Relaxed structures from a DFT study of a stack of amorphous Al2O3 on SnO(001)

They can include metastable forms and reference structures, such as a clean host or a free molecule. Learned potentials proposed many of the starting structures, and made any amorphous part.

A periodic cell (Al50O123Sn48), relaxed in r2SCAN+rVV10:
221
Lattice="10.7281 0 0 0 10.7281 0 0 0 28.4067" pbc="T T T"
Sn 1.764 2.01 1.723
Sn 7.097 1.956 1.683
Sn 4.538 4.605 1.682
Sn 9.959 4.722 1.654
Sn 7.157 7.367 1.659
Sn 9.712 10.106 1.669
Sn 1.835 7.419 1.851
Sn 4.307 9.975 1.881
O 8.557 3.362 2.713
O 0.316 0.726 2.843
O 5.922 5.94 2.821
O 3.237 6.001 2.823
O 8.606 6.049 2.794
O 0.359 8.786 2.815
O 5.67 0.576 2.856
O 3.193 3.316 2.909
O 5.871 3.257 2.94
O 0.501 3.408 2.937
O 0.571 6.099 2.921
O 5.725 8.617 2.86
O 8.414 8.734 2.882
O 2.978 0.642 2.983
O 8.34 0.699 2.954
O 3.038 8.66 3.16
Sn 9.78 2.056 3.994
Sn 1.87 4.679 4.041
Sn 7.259 4.652 3.951
Sn 9.818 7.402 3.99
Sn 7.069 10.023 4.031
Sn 4.451 1.972 4.064
Sn 4.53 7.254 4.062
Sn 1.614 10.089 4.091
Sn 1.78 1.925 6.528
Sn 7.139 1.909 6.521
Sn 4.568 4.567 6.526
Sn 9.932 4.621 6.512
Sn 1.825 7.29 6.525
Sn 7.189 7.279 6.519
Sn 4.391 9.932 6.53
Sn 9.751 9.981 6.524
O 5.725 0.541 7.633
O 0.364 0.597 7.643
O 8.567 3.268 7.608
O 3.237 5.919 7.634
O 0.395 8.642 7.62
O 5.765 8.59 7.64
O 3.041 0.554 7.699
O 8.402 0.59 7.727
O 3.2 3.235 7.655
O 5.883 3.225 7.748
O 0.512 3.28 7.722
O 5.924 5.907 7.687
O 0.562 5.961 7.708
O 8.601 5.954 7.65
O 8.45 8.63 7.731
O 3.088 8.598 7.764
Sn 4.465 1.88 8.825
Sn 9.824 1.929 8.807
Sn 1.887 4.598 8.815
Sn 7.257 4.586 8.81
Sn 4.511 7.244 8.818
Sn 9.872 7.29 8.815
Sn 1.709 9.957 8.82
Sn 7.073 9.951 8.823
Sn 1.806 1.796 11.278
Sn 7.138 1.832 11.35
Sn 4.652 4.498 11.302
Sn 9.966 4.464 11.253
Sn 1.927 7.212 11.299
Sn 7.15 7.225 11.311
Sn 9.742 9.938 11.292
Sn 4.388 9.866 11.387
O 3.27 3.127 12.342
O 0.339 0.515 12.381
O 8.607 3.177 12.4
O 3.305 5.835 12.396
O 0.625 5.864 12.437
O 8.659 5.863 12.355
O 0.392 8.542 12.358
O 3.019 0.476 12.54
O 5.71 0.492 12.485
O 8.379 0.478 12.525
O 0.566 3.17 12.473
O 5.99 5.846 12.497
O 5.78 8.544 12.482
O 5.923 3.173 12.595
O 3.084 8.512 12.636
O 8.464 8.519 12.577
Sn 9.908 7.178 13.363
Sn 1.979 4.455 13.53
Sn 9.865 1.86 13.637
Sn 7.306 4.515 13.644
Sn 4.456 1.841 13.675
Sn 4.527 7.155 13.706
Sn 1.683 9.9 13.67
Sn 7.072 9.893 13.671
O 10.489 4.573 15.609
Al 10.411 6.535 15.881
O 1.519 6.266 16.052
O 3.094 8.809 16.402
Al 1.376 4.539 16.527
O 0.112 8.207 16.656
O 8.944 6.069 16.906
Al 1.892 7.726 16.945
O 2.601 3.499 17.036
Al 9.53 4.392 17.086
O 8.889 0.057 17.296
O 0.564 1.632 17.296
O 8.632 2.978 17.56
Al 9.873 9.303 17.627
Al 3.87 9.799 17.571
O 5.811 4.049 17.657
Al 2.19 2.015 17.805
O 3.393 0.715 17.881
Al 9.697 1.534 17.868
O 0.281 4.715 18.043
O 8.313 8.549 17.954
O 5.652 9.414 17.967
Al 7.334 10.224 18.169
Al 6.962 2.984 18.362
Al 8.357 6.856 18.373
O 4.362 6.697 18.477
O 1.724 7.112 18.642
O 6.704 1.242 18.686
O 6.756 6.646 18.909
Al 5.737 5.15 19.01
Al 5.53 7.913 18.966
O 3.051 9.325 19.089
O 10.706 9.442 19.201
Al 0.492 5.921 19.359
O 9.582 1.256 19.59
O 9.452 6.195 19.582
O 2.195 1.949 19.67
Al 3.23 6.167 19.683
Al 3.01 0.284 19.811
O 7.085 4.086 19.793
Al 1.576 8.584 19.922
O 7.675 10.126 19.957
O 1.887 5.019 20.18
O 4.566 5.156 20.425
Al 9.53 10.091 20.441
Al 6.423 0.789 20.457
O 4.558 0.59 20.644
O 5.673 8.406 20.697
Al 2.089 3.314 20.8
O 0.536 7.287 20.772
O 2.985 7.365 21.024
Al 9.975 2.042 21.066
O 1.882 10.007 21.079
O 8.932 8.481 21.301
O 6.236 2.307 21.415
Al 9.405 6.694 21.358
Al 7.217 9.013 21.528
O 0.567 3.067 21.595
Al 7.238 3.897 21.565
O 10.049 0.416 21.823
O 3.554 3.176 21.795
O 8.839 3.162 21.825
O 7.852 5.816 21.889
Al 4.446 7.93 21.904
Al 4.615 1.8 21.961
Al 1.472 6.441 22.075
O 6.849 10.69 22.098
Al 4.331 4.851 22.218
O 10.568 5.598 22.348
O 4.973 6.501 22.729
Al 2.083 9.495 22.74
Al 10.097 3.916 22.928
O 2.615 5.295 22.892
O 6.005 4.33 23.005
O 3.844 9.223 22.958
Al 6.717 6.349 23.141
O 6.897 8.244 23.093
O 1.477 7.86 23.226
Al 10.489 0.585 23.535
Al 7.377 0.613 23.612
O 4.377 1.083 23.551
O 1.351 10.626 23.841
O 10.479 2.303 23.928
O 7.28 2.271 24.121
O 8.94 10.682 24.123
O 9.101 4.408 24.343
Al 4.655 9.98 24.353
O 3.985 3.678 24.641
Al 2.642 4.829 24.624
Al 5.853 3.356 24.671
O 7.134 6.628 24.848
O 6.404 10.4 24.82
Al 1.432 7.453 24.935
Al 6.922 8.441 24.9
Al 3.722 1.835 25.091
O 1.058 4.303 25.194
O 5.123 8.406 25.251
Al 8.376 2.986 25.425
O 2.874 6.441 25.404
O 10.657 6.726 25.463
Al 0.474 2.545 25.575
O 3.588 10.613 25.631
O 2.084 1.839 25.699
Al 10.074 5.03 25.702
Al 1.671 0.005 25.814
O 1.411 8.917 25.815
O 5.282 2.037 25.884
O 6.969 4.024 25.901
Al 9.084 10.599 25.913
O 10.68 0.593 25.98
O 8.46 8.861 26.029
Al 4.307 7.206 26.293
Al 6.308 0.743 26.424
O 8.011 1.187 26.419
Al 7.051 5.708 26.351
O 9.84 3.325 26.452
Al 9.58 7.551 26.678
O 8.758 5.974 26.864
O 5.53 6.219 26.992
O 3.411 8.239 27.429
Al 3.874 9.993 27.39
Al 1.59 8.685 27.605
O 5.517 10.502 27.586
O 2.122 10.406 27.695
O 10.669 8.145 27.895

A periodic cell (Al50O123Sn48), relaxed in HSE06+D3(BJ):
221
Lattice="10.7281 0 0 0 10.7281 0 0 0 28.4067" pbc="T T T"
Sn 7.098 1.935 1.724
Sn 4.545 4.607 1.713
Sn 9.951 4.706 1.695
Sn 7.16 7.343 1.701
Sn 9.704 10.09 1.716
Sn 1.753 2.018 1.757
Sn 1.827 7.443 1.87
Sn 4.301 9.98 1.895
O 8.556 3.334 2.75
O 3.24 6.027 2.821
O 8.612 6.02 2.841
O 5.656 0.56 2.89
O 0.305 0.732 2.864
O 3.195 3.334 2.932
O 5.927 5.925 2.865
O 0.579 6.11 2.926
O 5.712 8.605 2.862
O 8.405 8.704 2.923
O 0.352 8.789 2.861
O 2.969 0.656 2.997
O 8.331 0.67 2.993
O 5.873 3.241 2.964
O 0.5 3.415 2.979
O 3.031 8.68 3.172
Sn 9.777 2.043 4.025
Sn 7.256 4.63 3.984
Sn 9.822 7.385 4.019
Sn 4.444 1.972 4.08
Sn 1.874 4.696 4.051
Sn 4.521 7.261 4.069
Sn 7.055 10.001 4.055
Sn 1.617 10.098 4.11
Sn 1.773 1.937 6.535
Sn 7.135 1.901 6.527
Sn 4.567 4.578 6.53
Sn 9.93 4.614 6.52
Sn 1.824 7.303 6.53
Sn 7.189 7.269 6.526
Sn 4.387 9.941 6.535
Sn 9.748 9.974 6.531
O 5.715 0.54 7.642
O 0.355 0.601 7.634
O 8.564 3.252 7.606
O 3.241 5.937 7.63
O 0.392 8.646 7.628
O 5.762 8.588 7.627
O 3.031 0.572 7.695
O 8.395 0.574 7.724
O 5.881 3.223 7.736
O 0.51 3.283 7.731
O 3.198 3.254 7.651
O 5.927 5.906 7.693
O 8.605 5.938 7.652
O 0.566 5.965 7.696
O 8.446 8.614 7.73
O 3.085 8.615 7.764
Sn 4.459 1.89 8.812
Sn 9.819 1.921 8.797
Sn 1.887 4.609 8.804
Sn 7.255 4.576 8.801
Sn 4.51 7.254 8.807
Sn 9.872 7.282 8.808
Sn 7.069 9.941 8.813
Sn 1.707 9.968 8.81
Sn 9.962 4.462 11.235
Sn 1.797 1.816 11.251
Sn 7.136 1.828 11.312
Sn 4.644 4.521 11.272
Sn 1.921 7.227 11.279
Sn 7.162 7.226 11.294
Sn 4.389 9.886 11.343
Sn 9.743 9.924 11.283
O 0.333 0.517 12.348
O 3.259 3.16 12.309
O 8.672 5.848 12.347
O 5.702 0.502 12.447
O 8.601 3.162 12.365
O 0.627 5.872 12.408
O 3.305 5.862 12.37
O 0.388 8.539 12.365
O 5.784 8.558 12.427
O 3.013 0.503 12.492
O 8.37 0.461 12.485
O 0.56 3.177 12.456
O 5.918 3.183 12.537
O 5.995 5.857 12.47
O 3.087 8.542 12.588
O 8.468 8.494 12.577
Sn 9.915 7.163 13.352
Sn 1.973 4.475 13.502
Sn 4.451 1.86 13.622
Sn 9.86 1.858 13.598
Sn 7.298 4.507 13.603
Sn 1.695 9.92 13.631
Sn 7.062 9.896 13.631
Sn 4.529 7.182 13.657
O 10.488 4.566 15.641
Al 10.405 6.526 15.888
O 1.51 6.266 16.069
O 3.081 8.806 16.427
Al 1.368 4.544 16.547
O 0.099 8.205 16.666
O 8.947 6.063 16.924
O 2.576 3.472 17.015
Al 1.875 7.728 16.958
Al 9.541 4.394 17.123
O 8.883 0.051 17.319
O 0.551 1.616 17.327
O 8.641 2.983 17.603
Al 9.868 9.297 17.647
Al 3.863 9.788 17.593
O 5.815 4.041 17.685
Al 2.176 2.005 17.814
O 3.377 0.703 17.896
Al 9.69 1.525 17.9
O 8.309 8.546 17.971
O 5.652 9.412 17.981
O 0.291 4.724 18.069
Al 7.333 10.22 18.193
Al 6.965 2.985 18.395
Al 8.361 6.856 18.386
O 4.37 6.697 18.497
O 6.71 1.241 18.71
O 1.728 7.118 18.655
O 6.759 6.641 18.913
Al 5.737 5.151 19.025
Al 5.538 7.91 18.978
O 3.056 9.325 19.11
O 10.704 9.438 19.214
Al 0.499 5.934 19.377
O 9.581 1.238 19.617
O 9.459 6.205 19.592
O 2.205 1.956 19.676
Al 3.234 6.176 19.699
Al 3.012 0.288 19.818
O 7.075 4.089 19.817
Al 1.58 8.589 19.932
O 7.674 10.121 19.974
O 1.891 5.031 20.195
O 4.561 5.155 20.429
Al 6.419 0.784 20.473
Al 9.534 10.09 20.455
O 4.557 0.6 20.65
O 5.68 8.402 20.703
Al 2.092 3.321 20.802
O 0.543 7.293 20.779
O 2.991 7.369 21.036
Al 9.98 2.028 21.086
O 1.887 10.008 21.083
O 8.932 8.48 21.31
O 6.242 2.299 21.428
Al 9.408 6.696 21.364
Al 7.221 9.014 21.53
O 0.565 3.073 21.58
Al 7.24 3.89 21.58
O 10.06 0.407 21.837
O 3.555 3.178 21.797
O 8.842 3.157 21.822
O 7.864 5.814 21.901
Al 4.456 7.929 21.909
Al 4.617 1.806 21.962
Al 1.481 6.438 22.071
O 6.843 10.685 22.102
Al 4.334 4.851 22.216
O 10.575 5.599 22.338
O 4.982 6.497 22.722
Al 2.09 9.485 22.736
Al 10.103 3.918 22.907
O 2.624 5.297 22.893
O 6.003 4.327 23.002
O 3.85 9.22 22.957
Al 6.72 6.356 23.132
O 6.892 8.245 23.087
O 1.489 7.852 23.224
O 4.382 1.084 23.546
Al 7.367 0.617 23.609
Al 10.493 0.578 23.552
O 1.356 10.615 23.83
O 10.49 2.304 23.903
O 7.281 2.273 24.118
O 8.928 10.687 24.107
O 9.114 4.404 24.326
Al 4.659 9.983 24.345
O 3.987 3.673 24.637
Al 2.652 4.829 24.62
Al 5.852 3.353 24.664
O 7.134 6.634 24.834
O 6.402 10.4 24.815
Al 1.448 7.446 24.928
Al 6.921 8.442 24.889
Al 3.724 1.831 25.08
O 1.068 4.302 25.183
O 5.128 8.413 25.249
Al 8.38 2.997 25.403
O 2.887 6.437 25.403
O 10.671 6.72 25.446
Al 0.481 2.551 25.542
O 3.592 10.618 25.616
O 2.082 1.834 25.678
Al 10.083 5.028 25.68
Al 1.673 0 25.789
O 1.429 8.911 25.799
O 10.675 0.58 25.926
O 5.283 2.041 25.874
O 6.974 4.03 25.882
Al 9.072 10.597 25.888
O 8.466 8.858 26.006
Al 7.059 5.713 26.331
Al 4.316 7.212 26.29
Al 6.302 0.743 26.414
O 8.006 1.175 26.416
O 9.847 3.319 26.425
Al 9.594 7.55 26.649
O 8.768 5.976 26.835
O 5.544 6.228 26.979
O 3.416 8.241 27.425
Al 3.869 9.996 27.372
Al 1.593 8.69 27.588
O 5.5 10.52 27.58
O 2.121 10.408 27.671
O 10.679 8.143 27.865
